Relaxed structures: Pm-3m NdB6(111) on P-6m2 MoC(10-11)

3 cells of NdB6(111) on 8 of MoC(10-11), with [10-1] along [1-210]; the film is strained by −0.2% and −0.3% in the plane and +0.2% along its normal. The learned potential PET-MAD placed the film on the substrate, for up to three pairs of terminations. DFT then relaxed up to 6 Å on each side of the interface, with the rest of the substrate held and the rest of the film rigid, and the same atoms of each slab alone.

The interface (90 B, 56 C, 56 Mo and 15 Nd atoms), relaxed in r2SCAN+rVV10:
217
Lattice="-5.8175 0 0 -2.9088 -15.1242 0 0 0 38.4" pbc="T T F"
C -5.819 -12.308 7.321
C -2.91 -12.308 7.321
C -7.274 -8.527 7.321
C -4.365 -8.527 7.321
C -5.819 -4.745 7.321
C -2.91 -4.745 7.321
C -4.365 -0.964 7.321
C -1.456 -0.964 7.321
Mo -7.27 -13.834 7.565
Mo -4.362 -13.834 7.565
Mo -5.816 -10.053 7.565
Mo -2.907 -10.053 7.565
Mo -4.362 -6.272 7.565
Mo -1.453 -6.272 7.565
Mo -5.816 -2.491 7.565
Mo -2.907 -2.491 7.565
C -5.819 -14.37 9.133
C -2.91 -14.37 9.133
C -7.273 -10.588 9.133
C -4.364 -10.588 9.133
C -5.819 -6.807 9.133
C -2.91 -6.807 9.133
C -4.364 -3.026 9.133
C -1.456 -3.026 9.133
Mo -5.819 -12.203 9.409
Mo -2.91 -12.203 9.409
Mo -7.274 -8.422 9.409
Mo -4.365 -8.422 9.409
Mo -5.819 -4.641 9.409
Mo -2.91 -4.641 9.409
Mo -4.365 -0.86 9.409
Mo -1.456 -0.86 9.409
C -7.274 -12.701 10.991
C -4.365 -12.701 10.991
C -5.82 -8.92 10.991
C -2.911 -8.92 10.991
C -4.365 -5.139 10.991
C -1.457 -5.139 10.991
C -5.82 -1.358 10.991
C -2.911 -1.358 10.991
Mo -5.818 -14.294 11.3
Mo -2.909 -14.294 11.3
Mo -7.273 -10.513 11.3
Mo -4.364 -10.513 11.3
Mo -5.818 -6.732 11.3
Mo -2.909 -6.732 11.3
Mo -4.364 -2.951 11.3
Mo -1.455 -2.951 11.3
C -7.272 -14.767 12.856
C -4.363 -14.767 12.856
C -5.817 -10.986 12.856
C -2.909 -10.986 12.856
C -4.363 -7.205 12.856
C -1.454 -7.205 12.856
C -5.817 -3.424 12.856
C -2.909 -3.424 12.856
Mo -7.272 -12.597 13.169
Mo -4.363 -12.597 13.169
Mo -5.817 -8.816 13.169
Mo -2.909 -8.816 13.169
Mo -4.363 -5.035 13.169
Mo -1.454 -5.035 13.169
Mo -5.817 -1.254 13.169
Mo -2.909 -1.254 13.169
C -2.903 -13.086 14.748
C -4.359 -9.317 14.75
C -5.819 -5.552 14.721
C -2.913 -5.546 14.742
C -4.364 -1.755 14.705
C -1.455 -1.754 14.708
C -5.814 -13.08 14.751
C -7.273 -9.31 14.752
Mo -7.265 -14.693 15.036
Mo -4.36 -14.691 15.034
Mo -1.465 -7.145 15.049
Mo -5.821 -3.37 15.014
Mo -2.911 -3.37 15.017
Mo -5.809 -10.924 15.068
Mo -2.908 -10.927 15.062
Mo -4.36 -7.145 15.05
C -4.344 -11.402 16.642
C -5.825 -7.638 16.602
C -4.378 -3.873 16.573
C -1.459 -3.87 16.575
C -5.81 -0.064 16.602
C -2.896 -0.058 16.575
C -7.278 -11.405 16.656
C -2.916 -7.632 16.668
Mo -5.831 -5.458 16.899
Mo -2.924 -5.462 16.941
Mo -4.358 -1.704 16.852
Mo -1.457 -1.698 16.857
Mo -5.787 -13.039 16.978
Mo -2.894 -13.042 16.979
Mo -7.279 -9.244 16.961
Mo -4.359 -9.249 16.963
C -2.921 -2.257 18.342
C -5.83 -2.217 18.313
C -7.258 -13.52 18.46
C -4.295 -13.531 18.549
C -5.815 -9.714 18.538
C -2.918 -9.71 18.529
C -1.452 -5.953 18.513
C -4.42 -5.94 18.531
Mo -5.824 -7.544 18.676
Mo -4.408 -3.758 18.682
Mo -1.468 -3.75 18.689
Mo -5.754 -0.143 18.729
Mo -7.202 -11.347 18.812
Mo -2.916 -7.555 18.844
Mo -2.904 -0.088 18.756
Mo -4.344 -11.345 18.873
B -6.853 -5.822 20.118
B -4.941 -5.794 20.126
B -3.025 -9.565 20.172
B -5.899 -4.352 20.416
B -3.992 -0.762 20.675
B -2.364 -11.073 20.752
B -2.204 -0.783 20.757
B -5.991 -14.516 20.915
B -3.945 -10.817 20.965
Nd -3.231 -13.679 21.237
Nd -5.99 -9.003 21.208
B -3.04 -8.128 21.286
B -3.931 -6.562 21.308
B -2.13 -6.554 21.315
Nd -3.058 -3.566 21.382
B -6.921 -11.656 21.62
B -5.182 -11.603 21.642
B -5.971 -3.109 21.565
B -5.136 -1.552 21.56
B -1.043 -1.577 21.603
B -6.035 -13.126 21.676
B -3.957 -7.607 22.772
B -2.166 -7.614 22.783
B -3.05 -6.094 22.812
B -5.101 -2.574 23.028
B -1.025 -2.599 23.039
B -5.988 -1.075 23.043
B -6.901 -12.626 23.09
B -5.159 -12.607 23.09
B -6.066 -11.119 23.081
Nd -5.968 -5.41 23.407
Nd -3.125 -0.363 23.417
Nd -3.089 -10.487 23.506
B -6.874 -8.241 23.899
B -5.094 -8.249 23.887
B -3.073 -4.796 23.925
B -3.108 -14.845 23.991
B -8.055 -13.325 24.008
B -3.984 -13.313 24.012
B -6.006 -9.757 23.977
B -3.949 -3.254 23.989
B -2.192 -3.26 24
B -5.985 -7.724 25.346
B -8.044 -14.333 25.42
B -3.967 -14.332 25.424
B -3.099 -12.819 25.43
B -6.88 -9.236 25.377
B -5.108 -9.244 25.372
B -3.955 -4.284 25.391
B -2.214 -4.283 25.397
B -3.081 -2.756 25.417
Nd -5.996 -12.142 25.846
Nd -3.087 -7.101 25.846
Nd -5.996 -2.059 25.846
B -6.87 -14.997 26.365
B -5.124 -14.997 26.365
B -3.086 -11.465 26.366
B -3.961 -9.956 26.365
B -2.215 -9.956 26.365
B -5.995 -6.424 26.366
B -5.124 -4.915 26.365
B -1.052 -4.914 26.365
B -3.086 -1.383 26.366
B -5.999 -14.487 27.806
B -3.964 -10.963 27.808
B -2.213 -10.963 27.809
B -3.09 -9.445 27.806
B -6.873 -5.922 27.808
B -5.122 -5.922 27.809
B -5.999 -4.404 27.806
B -3.964 -0.881 27.808
B -2.213 -0.88 27.809
Nd -3.085 -13.824 28.241
Nd -5.994 -8.783 28.241
Nd -3.085 -3.741 28.241
B -5.997 -13.136 28.788
B -6.862 -11.638 28.792
B -5.133 -11.64 28.79
B -3.088 -8.095 28.788
B -3.953 -6.597 28.792
B -2.224 -6.598 28.79
B -5.997 -3.054 28.788
B -5.133 -1.557 28.79
B -1.044 -1.556 28.792
B -6.852 -12.634 30.27
B -5.138 -12.635 30.269
B -5.995 -11.153 30.275
B -3.944 -7.593 30.27
B -2.229 -7.594 30.269
B -3.087 -6.112 30.275
B -5.138 -2.552 30.269
B -1.035 -2.551 30.27
B -5.995 -1.071 30.275
Nd -3.094 -10.462 30.604
Nd -6.003 -5.42 30.604
Nd -3.094 -0.379 30.604
B -3.085 -14.749 31.02
B -8.099 -13.357 31.022
B -3.891 -13.359 31.017
B -5.993 -9.707 31.02
B -6.8 -8.318 31.017
B -5.19 -8.316 31.022
B -3.084 -4.666 31.02
B -3.891 -3.276 31.017
B -2.281 -3.275 31.022

The strained slab of Pm-3m NdB6(111) alone (90 B and 15 Nd atoms), relaxed in r2SCAN+rVV10:
105
Lattice="-5.8175 0 0 -2.9088 -15.1242 0 0 0 24" pbc="T T F"
B -5.971 -14.56 6.878
B -3.871 -10.918 6.876
B -2.256 -10.916 6.869
B -3.062 -9.518 6.878
B -6.779 -5.876 6.876
B -5.165 -5.874 6.869
B -5.971 -4.477 6.878
B -3.871 -0.835 6.876
B -2.256 -0.833 6.869
Nd -3.071 -13.806 7.399
Nd -5.979 -8.765 7.399
Nd -3.071 -3.724 7.399
B -5.975 -13.136 7.67
B -6.84 -11.631 7.659
B -5.106 -11.628 7.666
B -3.066 -8.095 7.67
B -3.931 -6.589 7.659
B -2.197 -6.587 7.666
B -5.975 -3.053 7.67
B -5.106 -1.546 7.666
B -1.022 -1.548 7.659
B -6.853 -12.633 9.12
B -5.1 -12.633 9.121
B -5.978 -11.117 9.119
B -3.945 -7.591 9.12
B -2.192 -7.592 9.121
B -3.069 -6.076 9.119
B -5.1 -2.55 9.121
B -1.036 -2.55 9.119
B -5.977 -1.034 9.119
Nd -3.067 -10.447 9.657
Nd -5.976 -5.405 9.657
Nd -3.067 -0.364 9.657
B -3.07 -14.827 10.102
B -8.006 -13.296 10.103
B -3.949 -13.298 10.104
B -5.979 -9.785 10.102
B -6.858 -8.257 10.104
B -5.097 -8.255 10.103
B -3.07 -4.744 10.102
B -3.949 -3.215 10.104
B -2.189 -3.214 10.103
B -8.011 -14.312 11.529
B -3.945 -14.313 11.531
B -3.068 -12.792 11.532
B -6.854 -9.271 11.531
B -5.102 -9.271 11.529
B -5.977 -7.75 11.532
B -3.945 -4.23 11.531
B -2.194 -4.229 11.529
B -3.068 -2.709 11.532
Nd -5.978 -12.126 11.979
Nd -3.069 -7.085 11.979
Nd -5.978 -2.043 11.979
B -6.852 -14.981 12.498
B -5.106 -14.982 12.498
B -3.068 -11.449 12.498
B -3.943 -9.94 12.498
B -2.197 -9.94 12.498
B -5.977 -6.408 12.498
B -5.106 -4.899 12.498
B -1.034 -4.898 12.498
B -3.068 -1.367 12.498
B -5.981 -14.471 13.938
B -3.946 -10.948 13.941
B -2.195 -10.947 13.942
B -3.072 -9.43 13.938
B -6.855 -5.906 13.941
B -5.104 -5.906 13.942
B -5.981 -4.388 13.938
B -3.946 -0.865 13.941
B -2.195 -0.865 13.942
Nd -3.067 -13.808 14.374
Nd -5.976 -8.767 14.374
Nd -3.067 -3.726 14.374
B -5.979 -13.121 14.921
B -6.843 -11.623 14.925
B -5.115 -11.624 14.923
B -3.07 -8.079 14.921
B -3.935 -6.581 14.925
B -2.206 -6.582 14.923
B -5.979 -3.038 14.921
B -5.115 -1.541 14.923
B -1.026 -1.54 14.925
B -6.834 -12.618 16.403
B -5.12 -12.619 16.402
B -5.977 -11.138 16.408
B -3.925 -7.577 16.403
B -2.211 -7.578 16.402
B -3.068 -6.096 16.408
B -5.12 -2.536 16.402
B -1.017 -2.535 16.403
B -5.977 -1.055 16.408
Nd -3.076 -10.446 16.737
Nd -5.985 -5.405 16.737
Nd -3.076 -0.363 16.737
B -3.873 -13.343 17.149
B -6.782 -8.302 17.149
B -3.873 -3.26 17.149
B -3.066 -14.733 17.152
B -8.081 -13.342 17.155
B -5.975 -9.692 17.152
B -5.172 -8.3 17.155
B -3.066 -4.65 17.152
B -2.263 -3.259 17.155
